Relaxed structures from a DFT study of an interstitial O2 molecule in amorphous In-Zn oxide (In:Zn = 1:2)

They can include metastable forms and reference structures, such as a clean host or a free molecule. Learned potentials proposed many of the starting structures, and made any amorphous part.

A periodic cell (In24O86Zn48, net moment 2 μB), relaxed in r2SCAN:
158
Lattice="12.4766 0 0 0 12.4766 0 0 0 12.4766" pbc="T T T"
O 9.542 9.136 0.062
O 8.706 0.629 0.23
O 2.719 9.854 0.225
O 11.239 11.557 0.3
In 0.791 10.618 0.537
In 6.576 0.014 0.579
O 11.949 6.411 0.728
O 11.639 2.263 0.846
In 7.34 9.199 0.76
O 9.212 6.566 0.947
Zn 10.472 5.151 1.011
Zn 9.359 2.343 1.137
O 5.214 9.308 1.209
O 1.63 4.286 1.268
In 7.365 5.707 1.342
Zn 10.743 7.988 1.323
O 4.5 12.249 1.322
O 4.448 3.042 1.617
O 0.063 8.961 1.595
In 9.63 11.717 1.618
In 3.523 5.052 1.673
O 2.886 7.106 1.69
Zn 3.746 10.509 1.792
Zn 0.901 7.118 1.853
O 8.075 3.744 1.969
O 5.437 5.862 1.99
O 7.754 10.919 1.959
In 0.049 3.531 2.239
Zn 6.221 3.026 2.515
O 0.918 11.709 2.455
O 6.702 1.097 2.566
In 4.924 7.78 2.58
O 9.923 1.111 2.68
O 7.163 8.134 2.74
O 10.876 4.591 2.855
Zn 3.074 2.385 3.053
In 11.909 0.468 3.226
Zn 5.196 0.088 3.263
O 1.007 2.048 3.305
O 10.62 7.938 3.314
Zn 12.011 9.521 3.405
O 10.729 11.052 3.371
O 3.232 9.938 3.587
Zn 7.194 9.985 3.623
Zn 8.198 1.095 3.749
Zn 8.979 4.108 3.667
O 3.157 4.265 3.713
O 0.887 6.822 3.779
Zn 8.747 7.627 3.835
Zn 2.154 11.632 3.927
O 3.519 0.72 3.992
O 6.323 4.034 4.146
In 11.322 6.205 4.381
O 4.179 7.043 4.35
Zn 2.242 8.278 4.388
Zn 4.812 5.067 4.522
Zn 1.754 5.26 4.523
O 5.909 11.097 4.476
O 9.111 5.83 4.608
O 8.691 2.663 4.924
O 8.439 9.24 4.954
O 0.666 9.473 5.02
Zn 9.594 10.819 4.955
Zn 0.7 2.519 5.19
O 0.005 4.386 5.163
Zn 4.43 10.134 5.217
O 11.732 1.111 5.276
O 8.476 12.39 5.306
Zn 6.761 2.966 5.655
Zn 9.861 1.398 5.766
O 1.744 12.038 5.875
O 5.772 1.376 5.999
In 3.726 0.925 6.118
O 2.322 5.962 6.229
O 3.339 8.894 6.223
O 2.305 2.541 6.28
Zn 8.469 5.266 6.349
Zn 4.261 6.92 6.334
O 11.464 7.131 6.307
Zn 11.619 9.051 6.265
O 10.822 10.837 6.517
In 6.647 12.015 6.488
Zn 12.28 12.114 6.455
O 4.75 4.956 6.598
Zn 7.683 8.721 6.64
O 4.482 11.465 6.779
Zn 11.775 4.211 6.935
In 1.895 10.232 6.932
Zn 2.977 4.257 6.977
O 5.88 7.935 7.167
O 7.341 3.924 7.275
In 0.975 6.993 7.325
O 8.52 6.984 7.35
O 9.961 4.402 7.492
O 7.855 10.529 7.499
O 9.761 1.112 7.693
Zn 1.472 1.469 7.837
O 0.494 8.948 7.843
Zn 9.498 11.617 7.842
Zn 8.815 2.867 8.028
O 0.037 2.768 8.094
Zn 5.686 4.383 8.234
Zn 4.309 8.699 8.183
O 10.094 8.825 8.24
O 3.298 1.072 8.341
O 12.315 5.622 8.379
O 0.263 12.469 8.391
In 10.239 6.275 8.512
O 2.792 7.526 8.524
Zn 11.345 1.353 8.802
In 6.987 7.086 8.824
O 6.391 12.385 8.783
O 10.811 9.534 8.926
In 4.278 11.726 8.935
O 2.688 4.316 8.975
O 2.428 10.529 8.976
Zn 0.766 4.155 9.242
O 5.251 9.809 9.4
Zn 3.522 2.578 9.521
O 5.409 5.945 9.504
In 7.275 10.547 9.642
O 5.392 3.094 9.668
Zn 1.34 8.828 9.711
Zn 6.447 1.465 9.842
O 8.328 2.282 9.84
O 8.443 5.742 9.888
O 7.998 8.579 9.874
O 9.307 11.486 9.936
In 3.263 6.178 10.023
Zn 1.109 11.622 9.988
O 10.804 7.116 10.371
O 11.098 1.435 10.688
Zn 9.221 0.807 10.843
In 8.041 3.992 10.919
O 1.532 7.256 10.931
O 0.151 10.044 10.867
O 4.211 11.835 10.988
O 0.302 4.359 11.079
In 10.589 10.322 11.165
Zn 12.335 6.365 11.296
In 8.958 7.323 11.343
O 4.239 7.784 11.278
O 3.061 2.258 11.43
Zn 11.351 3.185 11.502
Zn 5.553 6.354 11.532
In 4.655 9.861 11.516
O 6.254 1.603 11.787
O 6.736 10.684 11.77
O 1.353 12.389 11.816
Zn 1.953 3.776 11.931
O 3.664 4.996 11.854
In 4.948 3.189 11.975
O 6.519 4.652 12.108
Zn 3.252 0.427 12.222
Zn 12.184 0.777 12.228
O 9.693 3.847 12.202
O 7.029 7.352 12.296
Zn 2.65 7.898 12.427

A periodic cell (In24O86Zn48, net moment 2 μB), relaxed in HSE06:
158
Lattice="12.4766 0 0 0 12.4766 0 0 0 12.4766" pbc="T T T"
O 9.531 9.133 0.041
O 8.689 0.649 0.233
O 2.7 9.846 0.208
O 11.211 11.576 0.334
In 0.788 10.638 0.547
In 6.56 0.019 0.588
O 11.968 6.421 0.699
O 11.649 2.292 0.839
In 7.328 9.194 0.763
O 9.211 6.551 0.893
Zn 10.489 5.162 1
Zn 9.358 2.364 1.135
O 5.2 9.268 1.215
O 1.637 4.295 1.279
In 7.378 5.696 1.295
Zn 10.739 7.973 1.281
O 4.508 12.226 1.338
O 4.447 3.049 1.603
O 0.044 8.978 1.556
In 9.589 11.761 1.629
In 3.534 5.044 1.686
O 2.894 7.092 1.662
Zn 0.909 7.142 1.835
Zn 3.737 10.484 1.777
O 5.447 5.867 1.883
O 8.077 3.764 1.972
O 7.742 10.916 1.953
In 0.059 3.531 2.237
O 0.88 11.745 2.447
Zn 6.219 3.013 2.505
O 6.695 1.079 2.579
In 4.955 7.737 2.592
O 9.921 1.141 2.68
O 7.182 8.138 2.715
O 10.901 4.607 2.836
Zn 3.076 2.402 3.092
In 11.88 0.472 3.237
Zn 5.181 0.069 3.276
O 0.986 2.052 3.304
O 10.597 7.918 3.268
Zn 11.891 9.549 3.328
O 10.651 11.09 3.363
O 3.183 9.972 3.554
Zn 7.191 9.979 3.619
Zn 8.983 4.101 3.675
O 3.177 4.287 3.711
Zn 8.193 1.1 3.765
O 0.896 6.88 3.766
Zn 8.739 7.621 3.838
Zn 2.099 11.629 3.945
O 3.507 0.717 4.009
O 6.315 3.954 4.162
In 11.329 6.224 4.359
O 4.471 6.991 4.407
Zn 2.031 8.461 4.363
Zn 1.759 5.297 4.486
O 5.884 11.055 4.505
Zn 4.876 5.064 4.584
O 9.13 5.824 4.61
O 8.707 2.653 4.939
O 0.535 9.657 4.913
O 8.422 9.23 4.963
Zn 9.574 10.816 4.987
O 0 4.389 5.128
Zn 0.693 2.519 5.185
Zn 4.399 10.058 5.183
O 11.742 1.077 5.282
O 8.447 12.385 5.323
Zn 6.758 2.909 5.679
Zn 9.869 1.369 5.774
O 1.766 12.006 5.928
O 5.749 1.316 6.035
O 3.177 8.831 6.042
In 3.709 0.875 6.129
O 2.282 5.908 6.214
O 11.542 7.169 6.242
Zn 11.687 9.091 6.237
O 2.309 2.505 6.27
Zn 8.489 5.256 6.354
Zn 4.152 6.95 6.372
Zn 12.299 12.054 6.45
O 10.794 10.839 6.55
In 6.615 11.967 6.496
O 4.733 4.954 6.635
Zn 7.665 8.722 6.652
O 4.414 11.382 6.814
Zn 11.788 4.238 6.912
Zn 2.972 4.232 6.967
In 2.055 10.258 7.032
O 5.892 7.958 7.23
O 7.344 3.913 7.269
In 0.995 7.005 7.295
O 8.558 6.97 7.365
O 9.976 4.394 7.503
O 7.838 10.536 7.516
O 9.765 1.121 7.705
Zn 1.47 1.46 7.816
O 0.584 8.963 7.819
Zn 9.472 11.636 7.846
Zn 8.812 2.862 8.03
O 0.043 2.779 8.07
Zn 5.684 4.38 8.237
O 10.139 8.824 8.23
O 3.293 1.05 8.352
O 12.32 5.651 8.353
O 2.943 7.414 8.385
Zn 4.443 8.573 8.433
O 0.277 12.468 8.399
In 10.235 6.221 8.552
Zn 11.366 1.359 8.792
In 7.037 7.054 8.824
O 6.385 12.38 8.799
O 10.827 9.479 8.945
O 2.682 4.296 8.975
In 4.297 11.739 8.975
O 2.449 10.511 9.072
Zn 0.758 4.171 9.217
Zn 3.518 2.564 9.53
O 5.444 5.956 9.514
O 5.278 9.865 9.47
O 5.38 3.091 9.671
Zn 1.266 8.881 9.742
In 7.29 10.547 9.668
Zn 6.443 1.47 9.856
O 8.32 2.291 9.85
O 8.464 5.728 9.896
O 7.999 8.576 9.863
In 3.279 6.148 9.987
O 9.303 11.483 9.952
Zn 1.104 11.653 10.013
O 10.8 7.096 10.365
O 11.107 1.437 10.683
Zn 9.229 0.822 10.847
O 1.557 7.272 10.846
In 8.057 3.993 10.923
O 0.105 10.085 10.884
O 4.21 11.852 11.018
O 0.312 4.362 11.06
O 4.246 7.819 11.202
In 10.565 10.368 11.209
Zn 12.361 6.372 11.272
In 8.957 7.341 11.327
O 3.063 2.276 11.444
Zn 11.362 3.188 11.498
Zn 5.541 6.369 11.543
In 4.655 9.891 11.553
O 6.227 1.598 11.802
O 3.672 5.019 11.832
O 6.736 10.689 11.795
O 1.344 12.399 11.846
Zn 1.961 3.804 11.937
In 4.949 3.202 11.968
O 6.532 4.638 12.083
Zn 3.249 0.449 12.239
O 9.7 3.847 12.194
Zn 12.164 0.78 12.25
O 7.035 7.361 12.279
Zn 2.693 7.885 12.389

A periodic cell (In24O86Zn48, charge -1, net moment 1 μB), relaxed in r2SCAN:
158
Lattice="12.4766 0 0 0 12.4766 0 0 0 12.4766" pbc="T T T"
O 9.527 9.14 0.086
O 8.693 0.649 0.241
O 2.709 9.85 0.221
O 11.217 11.495 0.186
In 0.764 10.605 0.501
In 6.573 0.014 0.587
O 11.656 2.228 0.832
O 11.955 6.403 0.761
In 7.325 9.206 0.775
Zn 10.475 5.152 1.029
O 9.203 6.554 0.98
Zn 9.353 2.338 1.14
O 5.201 9.304 1.225
O 1.643 4.274 1.264
Zn 10.741 7.995 1.32
O 4.487 12.246 1.321
In 7.361 5.691 1.365
In 9.651 11.68 1.542
O 4.452 3.041 1.618
O 0.067 8.961 1.603
In 3.528 5.048 1.68
O 2.9 7.102 1.688
Zn 3.728 10.506 1.788
Zn 0.916 7.13 1.856
O 8.079 3.732 1.986
O 5.439 5.847 2.025
O 7.764 10.925 1.962
In 0.055 3.51 2.215
O 0.922 11.73 2.417
Zn 6.218 3.018 2.527
O 6.692 1.094 2.563
O 9.926 1.083 2.65
In 4.931 7.777 2.595
O 7.161 8.137 2.758
O 10.889 4.564 2.864
Zn 3.072 2.389 3.058
In 11.902 0.465 3.209
Zn 5.195 0.073 3.262
O 1.013 2.053 3.311
O 10.62 7.925 3.308
O 10.734 11.039 3.316
Zn 12.002 9.502 3.427
O 3.217 9.943 3.587
Zn 7.209 9.992 3.634
Zn 8.214 1.079 3.717
Zn 8.982 4.095 3.687
O 3.166 4.265 3.718
O 0.912 6.818 3.774
Zn 8.749 7.618 3.846
Zn 2.149 11.648 3.9
O 3.524 0.725 3.986
O 6.329 4.021 4.156
In 11.338 6.194 4.361
O 4.198 7.034 4.364
Zn 2.223 8.295 4.399
Zn 4.827 5.068 4.528
Zn 1.766 5.26 4.539
O 5.902 11.089 4.468
O 9.117 5.818 4.619
O 8.704 2.635 4.923
Zn 9.607 10.824 4.913
O 8.456 9.239 4.953
O 0.645 9.46 5.04
Zn 0.679 2.534 5.195
O 0.015 4.397 5.193
Zn 4.424 10.138 5.221
O 11.719 1.13 5.252
O 8.456 12.371 5.265
Zn 6.786 2.949 5.66
Zn 9.839 1.335 5.787
O 1.755 12.045 5.849
O 5.776 1.371 6
In 3.726 0.922 6.114
O 2.344 5.961 6.242
O 3.32 8.898 6.212
O 2.306 2.546 6.271
Zn 4.281 6.924 6.343
O 11.514 7.088 6.259
Zn 11.56 9.044 6.345
Zn 8.497 5.274 6.384
O 10.848 10.892 6.426
Zn 12.298 12.143 6.429
In 6.665 12.016 6.499
O 4.765 4.949 6.608
Zn 7.742 8.737 6.67
O 4.495 11.469 6.772
In 1.858 10.231 6.906
Zn 2.99 4.253 6.984
Zn 11.754 4.295 6.962
O 5.858 7.959 7.173
O 7.365 3.905 7.277
In 0.979 7.008 7.303
O 8.474 6.989 7.354
O 7.855 10.534 7.509
O 9.963 4.471 7.569
O 9.747 1.074 7.708
Zn 1.469 1.505 7.839
O 0.491 8.951 7.854
Zn 9.597 11.479 7.914
Zn 8.859 2.871 8.038
O 0.027 2.803 8.085
O 10.293 8.666 8.05
Zn 5.714 4.38 8.234
Zn 4.287 8.734 8.175
O 3.295 1.086 8.333
O 0.273 0.015 8.374
O 12.314 5.691 8.434
O 2.786 7.542 8.535
In 10.249 6.419 8.558
Zn 11.339 1.363 8.779
In 6.958 7.126 8.836
O 10.426 9.699 8.842
O 6.377 12.397 8.783
O 2.441 10.539 8.933
In 4.277 11.735 8.926
O 2.679 4.317 8.98
Zn 0.748 4.186 9.244
O 5.25 9.822 9.402
Zn 3.525 2.582 9.521
O 5.412 5.936 9.511
O 5.392 3.098 9.668
Zn 1.338 8.8 9.697
In 7.278 10.569 9.658
Zn 6.464 1.476 9.838
O 8.332 2.304 9.85
O 8.44 5.783 9.906
O 7.947 8.586 9.93
In 3.269 6.18 10.017
O 9.245 11.519 10.024
Zn 1.113 11.603 9.96
O 10.795 7.177 10.481
O 11.091 1.464 10.665
O 0.187 10.01 10.834
Zn 9.221 0.812 10.854
In 8.068 4.021 10.915
O 1.546 7.231 10.946
In 10.588 10.151 11.025
O 4.183 11.834 10.98
O 0.306 4.367 11.091
Zn 12.336 6.373 11.323
O 4.248 7.786 11.274
O 3.064 2.261 11.43
In 8.918 7.326 11.383
Zn 11.361 3.186 11.51
Zn 5.55 6.342 11.54
In 4.647 9.867 11.512
O 6.237 1.585 11.781
O 6.705 10.688 11.792
O 1.344 12.382 11.789
Zn 1.964 3.782 11.922
O 3.684 4.998 11.859
In 4.957 3.185 11.976
O 6.534 4.641 12.116
Zn 3.235 0.424 12.219
Zn 12.145 0.733 12.179
O 9.704 3.851 12.218
O 7.001 7.338 12.35
Zn 2.661 7.896 12.426

A periodic cell (In24O86Zn48, charge -1, net moment 1 μB), relaxed in HSE06:
158
Lattice="12.4766 0 0 0 12.4766 0 0 0 12.4766" pbc="T T T"
O 9.526 9.127 0.056
O 8.683 0.654 0.241
O 2.697 9.843 0.222
O 11.199 11.498 0.209
In 0.762 10.612 0.504
In 6.566 0.005 0.591
O 11.655 2.244 0.826
O 11.974 6.401 0.765
In 7.315 9.195 0.764
Zn 10.479 5.162 1.034
O 9.201 6.549 0.951
Zn 9.356 2.346 1.131
O 5.196 9.269 1.232
O 1.667 4.235 1.278
In 7.377 5.673 1.321
Zn 10.745 7.985 1.3
O 4.497 12.219 1.33
O 4.459 3.045 1.608
O 0.061 8.976 1.592
In 9.633 11.706 1.552
In 3.538 5.039 1.68
O 2.905 7.08 1.684
Zn 3.731 10.476 1.784
O 5.455 5.838 1.94
Zn 0.921 7.149 1.865
O 7.766 10.913 1.939
O 8.094 3.745 1.983
In 0.061 3.503 2.205
O 0.885 11.744 2.426
Zn 6.226 3.009 2.513
O 6.696 1.082 2.561
O 9.929 1.093 2.646
In 4.968 7.733 2.586
O 7.179 8.138 2.734
O 10.919 4.572 2.86
Zn 3.064 2.407 3.068
In 11.88 0.465 3.227
Zn 5.19 0.068 3.262
O 0.99 2.053 3.311
O 10.621 7.914 3.289
O 10.689 11.059 3.321
Zn 11.951 9.527 3.399
O 3.181 9.978 3.588
Zn 7.202 9.984 3.617
Zn 8.214 1.084 3.724
Zn 8.982 4.097 3.695
O 3.174 4.283 3.714
O 0.927 6.867 3.787
Zn 8.754 7.618 3.843
Zn 2.129 11.681 3.905
O 3.524 0.739 3.997
O 6.341 3.983 4.152
In 11.348 6.204 4.353
O 4.367 6.99 4.371
Zn 2.116 8.411 4.398
Zn 4.861 5.045 4.549
Zn 1.784 5.3 4.534
O 5.895 11.072 4.469
O 9.135 5.818 4.622
O 8.717 2.629 4.926
Zn 9.585 10.826 4.938
O 8.439 9.234 4.952
O 0.576 9.553 5.026
Zn 0.676 2.543 5.191
O 0.029 4.412 5.186
Zn 4.403 10.132 5.208
O 11.718 1.117 5.256
O 8.436 12.374 5.276
Zn 6.792 2.929 5.668
Zn 9.836 1.32 5.798
O 1.757 12.042 5.876
O 5.772 1.351 6.02
In 3.729 0.915 6.12
O 2.349 5.965 6.248
O 11.551 7.098 6.229
O 3.266 8.882 6.157
O 2.314 2.534 6.264
Zn 4.272 6.926 6.332
Zn 11.568 9.055 6.349
Zn 8.509 5.288 6.395
Zn 12.288 12.123 6.431
O 10.816 10.894 6.458
In 6.648 12 6.5
O 4.762 4.934 6.618
Zn 7.724 8.737 6.67
O 4.482 11.455 6.777
In 1.885 10.244 6.929
Zn 2.987 4.252 6.984
Zn 11.763 4.317 6.958
O 5.847 7.965 7.194
O 7.371 3.907 7.272
In 0.985 7.013 7.293
O 8.477 6.997 7.372
O 7.837 10.539 7.515
O 9.971 4.481 7.582
O 9.752 1.089 7.72
Zn 1.472 1.495 7.819
O 0.52 8.954 7.839
Zn 9.578 11.484 7.933
Zn 8.855 2.878 8.042
O 0.041 2.813 8.074
O 10.348 8.641 8.101
Zn 5.718 4.379 8.238
Zn 4.298 8.719 8.21
O 3.298 1.081 8.334
O 0.276 0.018 8.376
O 12.319 5.707 8.418
O 2.799 7.534 8.525
In 10.241 6.395 8.581
Zn 11.358 1.377 8.776
In 6.959 7.125 8.837
O 6.367 12.389 8.796
O 10.419 9.656 8.88
O 2.444 10.539 8.943
In 4.277 11.738 8.933
O 2.683 4.322 8.985
Zn 0.752 4.203 9.232
O 5.245 9.837 9.413
Zn 3.529 2.582 9.525
O 5.418 5.944 9.511
O 5.39 3.096 9.671
Zn 1.326 8.804 9.701
In 7.264 10.565 9.662
Zn 6.461 1.478 9.846
O 8.325 2.316 9.86
O 8.429 5.786 9.901
O 7.929 8.587 9.922
In 3.279 6.183 10.008
O 9.234 11.514 10.027
Zn 1.108 11.602 9.967
O 10.784 7.106 10.491
O 11.094 1.461 10.664
O 0.161 10.021 10.84
Zn 9.223 0.817 10.853
In 8.092 4.034 10.907
O 1.558 7.232 10.935
In 10.576 10.19 11.049
O 4.156 11.813 10.977
O 0.321 4.354 11.084
Zn 12.356 6.362 11.33
O 4.256 7.796 11.257
O 3.077 2.263 11.433
In 8.917 7.336 11.365
Zn 11.367 3.185 11.507
Zn 5.545 6.334 11.548
In 4.641 9.868 11.513
O 6.199 1.555 11.787
O 3.698 5.003 11.848
O 6.689 10.677 11.797
O 1.332 12.377 11.806
Zn 1.981 3.79 11.923
In 4.965 3.183 11.971
O 6.552 4.617 12.094
Zn 3.237 0.424 12.214
Zn 12.131 0.73 12.192
O 9.713 3.86 12.208
O 7.011 7.335 12.332
Zn 2.687 7.887 12.423

A periodic cell (In24O86Zn48, charge -2), relaxed in r2SCAN:
158
Lattice="12.4766 0 0 0 12.4766 0 0 0 12.4766" pbc="T T T"
O 9.515 9.138 0.067
O 11.207 11.464 0.135
O 2.708 9.833 0.235
O 8.668 0.66 0.26
In 0.751 10.585 0.493
In 6.556 0.004 0.607
O 11.694 2.198 0.836
O 11.953 6.393 0.769
In 7.326 9.201 0.819
O 9.202 6.53 0.923
Zn 10.476 5.141 1.036
Zn 9.331 2.337 1.146
O 1.636 4.317 1.276
In 7.37 5.68 1.342
Zn 10.729 7.984 1.28
O 5.197 9.277 1.268
O 4.478 12.221 1.345
In 9.648 11.665 1.492
O 4.451 3.029 1.621
O 0.061 8.947 1.609
In 3.543 5.039 1.704
O 2.911 7.091 1.718
Zn 3.716 10.48 1.807
Zn 0.921 7.118 1.855
O 8.069 3.721 1.985
O 5.456 5.838 1.99
O 7.776 10.913 2.005
In 0.067 3.504 2.214
O 0.936 11.762 2.378
Zn 6.21 2.994 2.527
O 6.675 1.069 2.579
O 9.921 1.083 2.631
In 4.951 7.748 2.642
O 7.185 8.132 2.791
O 10.889 4.54 2.864
Zn 3.086 2.378 3.082
In 11.902 0.476 3.171
Zn 5.201 0.02 3.294
O 1.03 2.054 3.312
O 10.607 7.875 3.267
O 10.736 11.053 3.258
Zn 11.917 9.468 3.419
O 3.17 9.945 3.592
Zn 8.22 1.069 3.704
Zn 8.951 4.073 3.697
O 3.185 4.252 3.734
Zn 7.254 9.967 3.703
O 0.924 6.839 3.79
Zn 8.752 7.597 3.884
Zn 2.134 11.66 3.886
O 3.531 0.708 3.992
O 6.36 3.96 4.17
In 11.339 6.172 4.353
O 4.354 6.933 4.405
Zn 2.052 8.413 4.398
Zn 1.805 5.284 4.544
O 5.877 11.011 4.492
Zn 4.883 5.025 4.577
O 9.12 5.789 4.621
O 8.713 2.61 4.934
Zn 9.651 10.88 4.872
O 8.573 9.244 4.973
O 0.508 9.536 5.043
O 11.714 1.13 5.223
Zn 0.668 2.535 5.193
O 0.038 4.403 5.196
O 8.428 12.359 5.244
Zn 4.402 10.041 5.255
Zn 6.785 2.884 5.684
Zn 9.835 1.292 5.797
O 1.76 12.041 5.846
O 5.767 1.305 5.992
In 3.715 0.877 6.123
O 3.153 8.832 6.106
O 11.515 7.064 6.238
O 2.294 2.508 6.269
O 2.353 5.921 6.282
Zn 8.489 5.224 6.379
Zn 4.21 6.892 6.366
Zn 11.525 9.075 6.445
O 10.823 10.964 6.415
Zn 12.309 12.144 6.406
In 6.653 11.951 6.497
O 4.756 4.839 6.625
O 4.465 11.409 6.786
Zn 8.43 8.835 6.864
In 1.858 10.243 6.931
Zn 2.981 4.198 7.005
Zn 11.748 4.325 6.963
O 7.366 3.86 7.287
O 8.412 6.938 7.313
In 0.966 7.01 7.276
O 5.6 7.904 7.267
O 7.877 10.569 7.544
O 9.964 4.493 7.581
O 9.757 1.085 7.721
Zn 1.466 1.506 7.844
O 0.504 8.947 7.857
Zn 8.886 2.872 8.049
O 10.194 8.68 7.965
Zn 9.646 11.475 8.002
O 0.022 2.81 8.08
O 3.292 1.07 8.34
Zn 5.714 4.352 8.253
Zn 4.207 8.701 8.348
O 0.291 0.007 8.376
O 12.305 5.718 8.449
In 10.249 6.513 8.519
O 2.697 7.526 8.597
In 6.877 7.162 8.747
Zn 11.354 1.356 8.781
O 10.464 9.808 8.832
O 6.361 12.397 8.789
O 2.471 10.515 8.94
In 4.284 11.731 8.949
O 2.658 4.286 9.004
Zn 0.721 4.199 9.247
Zn 3.506 2.554 9.547
O 5.404 5.903 9.534
O 5.252 9.84 9.459
O 5.371 3.072 9.685
Zn 1.288 8.737 9.718
In 7.284 10.582 9.684
Zn 6.47 1.47 9.853
O 8.325 2.321 9.862
O 8.436 5.815 9.874
O 7.893 8.576 9.887
In 3.255 6.143 10.039
Zn 1.116 11.559 9.957
O 9.193 11.558 10.098
O 10.789 7.235 10.481
O 11.09 1.467 10.663
Zn 9.211 0.838 10.879
In 8.101 4.063 10.89
O 0.215 9.972 10.854
In 10.583 10.08 10.929
O 1.542 7.182 11.004
O 4.179 11.84 11.006
O 0.299 4.366 11.101
Zn 12.303 6.371 11.324
In 8.878 7.348 11.342
O 4.241 7.786 11.263
O 3.051 2.26 11.458
Zn 11.376 3.169 11.53
Zn 5.563 6.352 11.525
In 4.648 9.872 11.55
O 6.217 1.565 11.794
O 6.698 10.677 11.835
O 1.344 12.361 11.776
Zn 1.961 3.795 11.939
O 3.688 4.987 11.878
In 4.964 3.185 11.973
O 6.551 4.636 12.096
Zn 3.22 0.42 12.241
Zn 12.138 0.699 12.159
O 9.711 3.83 12.226
O 6.989 7.354 12.36
Zn 2.678 7.876 12.448

A periodic cell (In24O86Zn48, charge -2), relaxed in HSE06:
158
Lattice="12.4766 0 0 0 12.4766 0 0 0 12.4766" pbc="T T T"
O 9.515 9.12 0.034
O 11.19 11.46 0.147
O 2.7 9.832 0.233
O 8.661 0.663 0.26
In 0.748 10.589 0.493
In 6.553 0 0.61
O 11.698 2.211 0.826
O 11.957 6.392 0.764
In 7.319 9.194 0.81
O 9.189 6.524 0.902
Zn 10.471 5.151 1.045
Zn 9.328 2.343 1.14
O 1.652 4.288 1.287
In 7.373 5.663 1.31
Zn 10.73 7.977 1.261
O 5.193 9.249 1.268
O 4.493 12.2 1.351
In 9.64 11.686 1.498
O 4.454 3.039 1.615
O 0.059 8.957 1.596
In 3.547 5.035 1.703
O 2.912 7.075 1.708
Zn 3.72 10.457 1.802
O 5.465 5.829 1.949
Zn 0.918 7.126 1.856
O 8.078 3.734 1.988
O 7.788 10.899 1.986
In 0.07 3.495 2.202
O 0.91 11.773 2.385
Zn 6.215 2.989 2.522
O 6.682 1.062 2.576
O 9.931 1.087 2.626
In 4.98 7.716 2.63
O 7.193 8.136 2.779
O 10.915 4.544 2.859
Zn 3.078 2.395 3.093
In 11.889 0.47 3.189
O 10.606 7.863 3.25
Zn 5.199 0.018 3.293
O 1.009 2.057 3.312
O 10.712 11.065 3.258
Zn 11.89 9.477 3.398
O 3.155 9.977 3.592
Zn 8.226 1.07 3.708
Zn 8.962 4.073 3.703
O 3.182 4.271 3.728
Zn 7.255 9.961 3.694
O 0.921 6.857 3.788
Zn 8.756 7.597 3.88
Zn 2.126 11.682 3.889
O 3.534 0.723 4.003
O 6.353 3.934 4.172
In 11.346 6.181 4.348
O 4.441 6.931 4.405
Zn 2.006 8.466 4.392
Zn 1.801 5.305 4.545
O 5.881 11.005 4.495
Zn 4.889 5.011 4.594
O 9.135 5.788 4.625
O 8.723 2.604 4.934
Zn 9.645 10.881 4.887
O 8.573 9.24 4.974
O 0.472 9.571 5.029
O 11.716 1.115 5.227
Zn 0.663 2.54 5.192
O 0.036 4.409 5.196
Zn 4.39 10.045 5.244
O 8.42 12.358 5.25
Zn 6.791 2.871 5.689
Zn 9.833 1.28 5.808
O 1.765 12.026 5.867
O 5.768 1.29 6.011
In 3.723 0.873 6.129
O 3.131 8.828 6.077
O 11.538 7.07 6.222
O 2.303 2.499 6.262
O 2.349 5.93 6.282
Zn 8.499 5.233 6.39
Zn 4.208 6.908 6.355
O 10.809 10.963 6.433
Zn 12.308 12.125 6.409
Zn 11.537 9.079 6.454
In 6.646 11.939 6.497
O 4.749 4.837 6.631
O 4.463 11.407 6.788
Zn 8.444 8.84 6.869
In 1.891 10.241 6.946
Zn 2.974 4.204 7.004
Zn 11.749 4.344 6.967
O 7.367 3.861 7.283
O 8.413 6.942 7.329
In 0.969 7.016 7.273
O 5.589 7.903 7.295
O 7.866 10.573 7.549
O 9.967 4.507 7.6
O 9.763 1.099 7.732
Zn 1.472 1.498 7.829
O 0.526 8.952 7.846
O 10.207 8.677 7.985
Zn 9.637 11.47 8.013
O 0.036 2.819 8.07
Zn 8.881 2.88 8.058
O 3.298 1.069 8.341
Zn 5.714 4.352 8.254
O 0.296 0.012 8.377
O 12.309 5.732 8.437
Zn 4.22 8.681 8.405
In 10.244 6.509 8.529
O 2.698 7.519 8.598
In 6.877 7.157 8.747
Zn 11.371 1.369 8.778
O 10.437 9.781 8.848
O 6.356 12.391 8.803
O 2.479 10.517 8.943
O 2.661 4.291 9.007
In 4.288 11.733 8.95
Zn 0.724 4.213 9.238
O 5.404 5.911 9.533
O 5.253 9.858 9.474
Zn 3.511 2.556 9.551
O 5.37 3.073 9.689
Zn 1.281 8.736 9.723
In 7.277 10.578 9.687
Zn 6.468 1.473 9.862
O 8.319 2.333 9.875
O 8.418 5.815 9.879
O 7.871 8.573 9.883
In 3.258 6.142 10.034
Zn 1.117 11.556 9.96
O 9.184 11.55 10.102
O 10.774 7.182 10.478
O 11.092 1.464 10.661
Zn 9.215 0.838 10.876
In 8.117 4.072 10.892
O 0.197 9.978 10.856
In 10.576 10.099 10.936
O 1.549 7.18 10.999
O 4.156 11.826 10.999
O 0.308 4.353 11.093
O 4.247 7.802 11.24
Zn 12.313 6.361 11.322
In 8.871 7.353 11.327
O 3.061 2.264 11.462
Zn 11.376 3.167 11.528
Zn 5.56 6.352 11.522
In 4.645 9.88 11.552
O 6.187 1.548 11.803
O 6.687 10.673 11.843
O 1.333 12.355 11.789
Zn 1.972 3.803 11.941
O 3.699 4.993 11.87
In 4.967 3.185 11.972
O 6.56 4.618 12.083
Zn 3.219 0.419 12.232
Zn 12.123 0.692 12.167
O 9.714 3.836 12.222
O 6.992 7.353 12.351
Zn 2.701 7.875 12.441
